Relaxed crystal structures

BaSb2Te4 (R-3m), relaxed in HSEsol:
{"group": "R-3m", "cell": {"a": 4.396, "c": 43.044}, "sites": [["Ba", "3a", 0, 0, 0], ["Sb", "6c", 0, 0, 0.4303], ["Te", "6c", 0, 0, 0.1339], ["Te", "6c", 0, 0, 0.2808]]}

BaSb2Te4 (Pnma), relaxed in HSEsol:
{"group": "Pnma", "cell": {"a": 13.675, "b": 4.38, "c": 16.038}, "sites": [["Ba", "4c", 0.7678, 0.25, 0.6773], ["Sb", "4c", 0.4288, 0.25, 0.0964], ["Sb", "4c", 0.4388, 0.25, 0.6042], ["Te", "4c", 0.2024, 0.25, 0.1513], ["Te", "4c", 0.126, 0.25, 0.4648], ["Te", "4c", 0.5342, 0.25, 0.783], ["Te", "4c", 0.4041, 0.25, 0.4243]]}

BaSb2Te4 (Pnma), relaxed in HSEsol:
{"group": "Pnma", "cell": {"a": 10.268, "b": 4.392, "c": 21.22}, "sites": [["Ba", "4c", 0.1225, 0.25, 0.1941], ["Sb", "4c", 0.3272, 0.25, 0.491], ["Sb", "4c", 0.4879, 0.25, 0.8866], ["Te", "4c", 0.0233, 0.25, 0.9141], ["Te", "4c", 0.1136, 0.25, 0.7304], ["Te", "4c", 0.1861, 0.25, 0.3551], ["Te", "4c", 0.3279, 0.25, 0.0466]]}

BaSb2Te4 (I-42d), relaxed in HSEsol:
{"group": "I-42d", "cell": {"a": 10.102, "c": 9.757}, "sites": [["Ba", "4a", 0, 0, 0], ["Sb", "8d", 0.5117, 0.25, 0.125], ["Te", "16e", 0.9533, 0.1784, 0.3222]]}

BaSb2Te4 (Fdd2), no spin, relaxed in HSEsol:
{"group": "Fdd2", "cell": {"a": 15.235, "b": 13.433, "c": 9.574}, "sites": [["Ba", "8a", 0, 0, 0], ["Sb", "16b", 0.4137, 0.8738, 0.0899], ["Te", "16b", 0.0468, 0.1399, 0.3024], ["Te", "16b", 0.0958, 0.9232, 0.6678]]}

BaZnSb2Te5 (Cmcm), relaxed in HSEsol:
{"group": "Cmcm", "cell": {"a": 4.365, "b": 16.043, "c": 19.468}, "sites": [["Ba", "4c", 0, 0.7232, 0.25], ["Zn", "4c", 0, 0.475, 0.25], ["Sb", "8f", 0, 0.8476, 0.4542], ["Te", "4c", 0, 0.063, 0.25], ["Te", "8f", 0, 0.3537, 0.3458], ["Te", "8f", 0, 0.6782, 0.4347]]}

BaSb2Te4 (P21/c), relaxed in HSEsol:
{"group": "P2_1/n", "cell": {"a": 9.136, "b": 22.331, "c": 9.54, "beta": 89.01}, "sites": [["Ba", "4e", 0.0454, 0.2047, 0.1052], ["Ba", "4e", 0.0487, 0.1935, 0.6065], ["Sb", "4e", 0.476, 0.1196, 0.8589], ["Sb", "4e", 0.4834, 0.111, 0.3847], ["Sb", "4e", 0.1981, 0.9636, 0.9046], ["Sb", "4e", 0.1621, 0.9897, 0.355], ["Te", "4e", 0.3221, 0.23, 0.8578], ["Te", "4e", 0.3335, 0.219, 0.3539], ["Te", "4e", 0.6581, 0.154, 0.0879], ["Te", "4e", 0.6667, 0.1468, 0.6348], ["Te", "4e", 1.0039, 0.0765, 0.8892], ["Te", "4e", 0.9597, 0.086, 0.3308], ["Te", "4e", 0.3709, 0.0273, 0.1543], ["Te", "4e", 0.2826, 0.061, 0.5863]]}

BaSb2Te4 (P21/c), relaxed in HSEsol:
{"group": "P2_1/c", "cell": {"a": 9.564, "b": 9.182, "c": 22.976, "beta": 103.38}, "sites": [["Ba", "4e", 0.2221, 0.0459, 0.2039], ["Ba", "4e", 0.7196, 0.0453, 0.194], ["Sb", "4e", 0.9265, 0.4807, 0.1179], ["Sb", "4e", 0.4506, 0.471, 0.1156], ["Sb", "4e", 0.8825, 0.1981, 0.9641], ["Sb", "4e", 0.3492, 0.1627, 0.9906], ["Te", "4e", 0.987, 0.3254, 0.2259], ["Te", "4e", 0.4862, 0.3252, 0.2255], ["Te", "4e", 0.1824, 0.6584, 0.1533], ["Te", "4e", 0.7144, 0.6642, 0.146], ["Te", "4e", 0.935, -0.0001, 0.0764], ["Te", "4e", 0.3818, 0.9572, 0.0853], ["Te", "4e", 0.1735, 0.3642, 0.0325], ["Te", "4e", 0.6241, 0.2792, 0.0632]]}

BaSb2Te4 (Pnma), no spin, relaxed in HSEsol:
{"group": "Pnma", "cell": {"a": 10.268, "b": 4.395, "c": 21.187}, "sites": [["Ba", "4c", 0.1243, 0.25, 0.1941], ["Sb", "4c", 0.3282, 0.25, 0.4902], ["Sb", "4c", 0.4873, 0.25, 0.8874], ["Te", "4c", 0.023, 0.25, 0.9138], ["Te", "4c", 0.112, 0.25, 0.7303], ["Te", "4c", 0.1863, 0.25, 0.3552], ["Te", "4c", 0.3274, 0.25, 0.0459]]}

BaSbTe3 (P21/c), relaxed in r2SCAN:
{"group": "P2_1/n", "cell": {"a": 10.175, "b": 16.989, "c": 4.688, "beta": 113.62}, "sites": [["Ba", "4e", 0.901, 0.1813, 0.6505], ["Sb", "4e", 0.3311, 0.0727, 0.565], ["Te", "4e", 0.1799, 0.2185, 0.4314], ["Te", "4e", 0.5199, 0.1152, 0.2728], ["Te", "4e", 0.1255, 0.9939, -0.0535]]}

BaSbTe3 (P212121), relaxed in HSEsol:
{"group": "P2_12_12_1", "cell": {"a": 17.981, "b": 4.563, "c": 16.878}, "sites": [["Ba", "4a", 0.0941, 0.7688, 0.3949], ["Ba", "4a", 0.832, 0.7394, 0.4601], ["Sb", "4a", 0.3001, 0.2811, 0.2835], ["Sb", "4a", 0.5271, 0.2759, 0.3698], ["Te", "4a", 0.1926, 0.6838, 0.2115], ["Te", "4a", 0.0613, 0.3007, 0.2362], ["Te", "4a", 0.2303, 0.2646, 0.4342], ["Te", "4a", 0.3699, 0.2336, 0.1015], ["Te", "4a", 0.4067, 0.717, 0.323], ["Te", "4a", 0.4732, 0.2451, 0.5269]]}

Ba2Sb2Te5 (P21/c), relaxed in r2SCAN:
{"group": "P2_1/a", "cell": {"a": 9.25, "b": 30.299, "c": 4.918, "beta": 90.95}, "sites": [["Ba", "4e", 0.258, 0.2024, 0.2703], ["Ba", "4e", 0.919, 0.0711, 0.2725], ["Sb", "4e", 0.6994, 0.1552, 0.8528], ["Sb", "4e", 0.3644, 0.0558, 0.8619], ["Te", "4e", 0.5342, 0.2308, 0.7797], ["Te", "4e", 0.8738, 0.1858, 0.2941], ["Te", "4e", 0.1456, 0.1188, 0.7773], ["Te", "4e", 0.5225, 0.107, 0.2569], ["Te", "4e", 0.2236, 0.9999, 0.2374]]}

Ba2Sb2Te5 (P21/c), no spin, relaxed in HSEsol:
{"group": "P2_1/a", "cell": {"a": 9.1, "b": 29.799, "c": 4.681, "beta": 90.32}, "sites": [["Ba", "4e", 0.2756, 0.201, 0.2602], ["Ba", "4e", 0.9231, 0.0714, 0.2688], ["Sb", "4e", 0.718, 0.1541, 0.8165], ["Sb", "4e", 0.3791, 0.0551, 0.8289], ["Te", "4e", 0.553, 0.2311, 0.7641], ["Te", "4e", 0.8927, 0.1872, 0.2734], ["Te", "4e", 0.1575, 0.1186, 0.766], ["Te", "4e", 0.5345, 0.1066, 0.2525], ["Te", "4e", 0.2328, 1.0002, 0.2391]]}

Ba2Sb2Te5 (P212121), no spin, relaxed in HSEsol:
{"group": "P2_12_12_1", "cell": {"a": 9.084, "b": 4.717, "c": 29.702}, "sites": [["Ba", "4a", 0.2757, 0.2421, 0.4507], ["Ba", "4a", 0.9245, 0.2527, 0.3221], ["Sb", "4a", 0.716, 0.8161, 0.4041], ["Sb", "4a", 0.379, 0.8305, 0.3039], ["Te", "4a", 0.5522, 0.7429, 0.4813], ["Te", "4a", 0.8923, 0.2565, 0.4381], ["Te", "4a", 0.1593, 0.7496, 0.3681], ["Te", "4a", 0.535, 0.2425, 0.3561], ["Te", "4a", 0.2314, 0.2419, 0.2503]]}

Ba2Sb2Te5 (P212121), relaxed in HSEsol:
{"group": "P2_12_12_1", "cell": {"a": 9.084, "b": 4.717, "c": 29.702}, "sites": [["Ba", "4a", 0.2758, 0.2421, 0.4506], ["Ba", "4a", 0.9245, 0.2527, 0.3221], ["Sb", "4a", 0.716, 0.8161, 0.4041], ["Sb", "4a", 0.379, 0.8305, 0.3039], ["Te", "4a", 0.5522, 0.7429, 0.4813], ["Te", "4a", 0.8923, 0.2565, 0.4381], ["Te", "4a", 0.1593, 0.7496, 0.3681], ["Te", "4a", 0.535, 0.2425, 0.3561], ["Te", "4a", 0.2314, 0.2419, 0.2503]]}

Ba2Sb2Te5 (P212121), relaxed in HSEsol:
{"group": "P2_12_12_1", "cell": {"a": 22.473, "b": 4.53, "c": 12.524}, "sites": [["Ba", "4a", 0.2216, 0.7528, 0.9606], ["Ba", "4a", 0.0099, 0.759, 0.5746], ["Sb", "4a", 0.0851, 0.7492, 0.2208], ["Sb", "4a", 0.8664, 0.7988, 0.8401], ["Te", "4a", 0.2434, 0.2588, 0.7505], ["Te", "4a", 0.1182, 0.2483, 0.0763], ["Te", "4a", 0.0296, 0.2529, 0.3675], ["Te", "4a", 0.9121, 0.2494, 0.6856], ["Te", "4a", 0.8406, 0.2427, 1.0027]]}

Ba2Sb2Te5 (P21), relaxed in HSEsol:
{"group": "P2_1", "cell": {"a": 9.125, "b": 4.695, "c": 30.057, "beta": 85.05}, "sites": [["Ba", "2a", 0.0533, 0.2447, 0.1421], ["Ba", "2a", 0.526, 0.2598, 0.234], ["Ba", "2a", 0.1368, 0.25, 0.3661], ["Ba", "2a", 0.2353, 0.758, 0.5073], ["Sb", "2a", 0.5087, 0.8176, 0.0893], ["Sb", "2a", 0.1989, 0.812, 0.9915], ["Sb", "2a", 0.9543, 0.6921, 0.2813], ["Sb", "2a", 0.5928, 0.6855, 0.3783], ["Te", "2a", 0.3254, 0.7499, 0.1672], ["Te", "2a", 0.676, 0.2599, 0.1218], ["Te", "2a", 0.9574, 0.7347, 0.0555], ["Te", "2a", 0.3222, 0.2324, 0.0457], ["Te", "2a", 0.8119, 0.7579, 0.2045], ["Te", "2a", 0.1406, 0.244, 0.2501], ["Te", "2a", 0.3854, 0.7523, 0.3169], ["Te", "2a", 0.7582, 0.2592, 0.3286], ["Te", "2a", 0.435, 0.2763, 0.4367], ["Te", "2a", 0.9642, 0.7555, 0.4341]]}
